Relaxed surfaces of SrTe (I-43m)

Miller indices refer to the conventional cell with roughly a = 8.2 Å. A slab's termination, or an adsorbate's site, needn't be the most stable one. Unless it was free, the lattice is the bulk crystal's, which may come from another functional.

A (110) slab (24 Sr and 24 Te atoms), relaxed in r2SCAN+rVV10 with the first 24 atoms held:
48
Lattice="8.1293 0 0 0 11.4966 0 0 0 32.6449" pbc="T T F"
Te 2.15 0 13.283
Te 6.214 5.748 13.283
Sr 0 2.874 13.448
Sr 4.065 2.874 13.448
Sr 0 8.622 13.448
Sr 4.065 8.622 13.448
Te 6.214 0 13.614
Te 2.15 5.748 13.614
Sr 0 0 16.322
Sr 4.065 0 16.322
Te 1.915 2.708 16.322
Te 5.98 3.04 16.322
Sr 0 5.748 16.322
Sr 4.065 5.748 16.322
Te 5.98 8.457 16.322
Te 1.915 8.788 16.322
Te 6.214 0 19.031
Te 2.15 5.748 19.031
Sr 0 2.874 19.197
Sr 4.065 2.874 19.197
Sr 0 8.622 19.197
Sr 4.065 8.622 19.197
Te 2.15 0 19.362
Te 6.214 5.748 19.362
Te 2.788 0 7.831
Te 5.363 5.748 7.788
Sr 4.054 2.885 8.102
Sr 4.054 8.611 8.102
Sr 0.431 0 10.247
Sr 7.768 5.748 10.177
Te 6.187 2.561 10.53
Te 1.952 3.228 10.542
Te 1.952 8.268 10.542
Te 6.187 8.935 10.53
Sr 4.282 0 10.824
Sr 3.978 5.748 10.842
Sr 4.282 0 21.821
Sr 3.978 5.748 21.803
Te 6.187 2.561 22.115
Te 1.952 3.228 22.103
Te 1.952 8.268 22.103
Te 6.187 8.935 22.115
Sr 0.431 0 22.398
Sr 7.768 5.748 22.468
Sr 4.054 2.885 24.543
Sr 4.054 8.611 24.543
Te 2.788 0 24.814
Te 5.363 5.748 24.857

A (211) slab (16 Sr and 16 Te atoms), relaxed in r2SCAN+rVV10 with the first 16 atoms held:
32
Lattice="7.0402 0 0 0 11.4966 0 0 0 27.0157" pbc="T T F"
Sr 2.347 2.874 11.019
Sr 2.347 8.622 11.019
Te 5.934 3.04 11.114
Te 5.934 8.457 11.114
Te 3.588 0 12.487
Sr 0 0 12.678
Sr 0 5.748 12.678
Te 3.317 5.748 12.678
Sr 4.693 2.874 14.338
Sr 4.693 8.622 14.338
Te 1.241 2.708 14.433
Te 1.241 8.788 14.433
Te 5.934 5.748 15.806
Sr 2.347 0 15.997
Te 5.664 0 15.997
Sr 2.347 5.748 15.997
Te 3.774 2.853 7.731
Te 3.774 8.643 7.731
Sr 0.132 2.876 7.907
Sr 0.132 8.621 7.907
Te 0.99 5.748 9.06
Sr 4.423 0 9.247
Te 0.849 0 9.27
Sr 4.475 5.748 9.319
Sr 0.216 2.881 17.712
Sr 0.216 8.615 17.712
Te 3.764 2.951 17.839
Te 3.764 8.545 17.839
Sr 4.478 0 19.111
Sr 4.527 5.748 19.205
Te 0.928 0 19.263
Te 0.854 5.748 19.321

A (321) slab (20 Sr and 20 Te atoms), relaxed in r2SCAN+rVV10 with the first 13 atoms held:
40
Lattice="7.0402 0 0 -2.3467 17.5613 0 0 0 26.2633" pbc="T T F"
Sr 2.347 1.254 12.045
Te 0.97 10.035 12.045
Sr 4.693 10.035 12.045
Te 5.934 1.399 12.171
Te 1.241 15.716 12.944
Sr 2.347 6.899 13.132
Sr 4.693 15.68 13.132
Te 5.934 6.718 13.194
Sr 0 3.763 14.218
Te 3.317 3.763 14.218
Sr 2.347 12.544 14.218
Te -1.106 12.688 14.343
Te 3.588 9.444 15.116
Te 2.282 13.966 7.166
Sr -1.26 13.909 7.347
Te -0.792 10.957 8.555
Sr 2.686 11.07 8.717
Te 3.799 1.774 8.889
Sr 0.173 1.797 9.004
Sr 2.271 16.113 9.676
Te -1.3 16.181 9.708
Sr 0.025 7.747 9.907
Te 3.601 7.749 9.886
Te 0.876 4.579 10.451
Sr 4.439 4.471 10.822
Te 3.509 13.033 11.168
Sr -0.069 13.106 11.153
Sr 0.024 9.44 15.173
Sr 4.939 0.429 15.46
Te 1.48 0.316 15.659
Sr 4.668 6.379 16.605
Sr -0.14 14.738 16.596
Te 3.264 14.779 16.572
Te 1.151 6.379 16.663
Sr 2.056 3.117 17.262
Te 5.539 3.112 17.38
Sr 4.192 11.371 17.653
Te 0.66 11.471 17.802
Sr 1.03 8.534 19.079
Te 4.547 8.474 19.2

A (111) slab (20 Sr and 20 Te atoms), relaxed in r2SCAN+rVV10 with the first 13 atoms held:
40
Lattice="11.4966 0 0 5.7483 9.9563 0 0 0 27.1337" pbc="T T F"
Sr 5.748 3.319 12.393
Sr 11.497 3.319 12.393
Sr 8.622 8.297 12.393
Sr 14.371 8.297 12.393
Te 0 0 13.364
Te 8.788 5.074 13.634
Te 14.205 5.074 13.634
Te 11.497 9.765 13.634
Sr 2.874 1.659 14.74
Sr 8.622 1.659 14.74
Sr 5.748 6.638 14.74
Sr 11.497 6.638 14.74
Te 5.748 3.319 15.711
Sr 8.712 1.73 8.064
Sr 5.854 6.68 8.064
Te 6.068 3.503 8.318
Te 14.739 8.51 8.549
Te 11.386 3.246 8.874
Te 8.504 8.238 8.874
Sr 14.167 4.869 9.947
Sr 11.3 9.834 9.947
Sr 0.284 0.164 10.066
Sr 8.831 5.098 10.158
Te 11.637 6.719 11.123
Te 8.362 1.65 11.299
Te 3.076 1.776 11.278
Te 5.61 6.417 11.299
Te 11.365 3.138 15.923
Te 8.4 8.273 15.923
Te 14.662 8.465 15.877
Sr 14.126 4.812 16.996
Sr 11.23 9.827 16.996
Sr 8.848 5.109 17.16
Sr 0.21 0.121 17.27
Te 11.615 6.706 18.218
Te 2.982 1.722 18.338
Te 8.276 1.497 18.65
Te 5.435 6.418 18.65
Sr 5.646 3.26 19.023
Sr 14.282 8.246 19.041
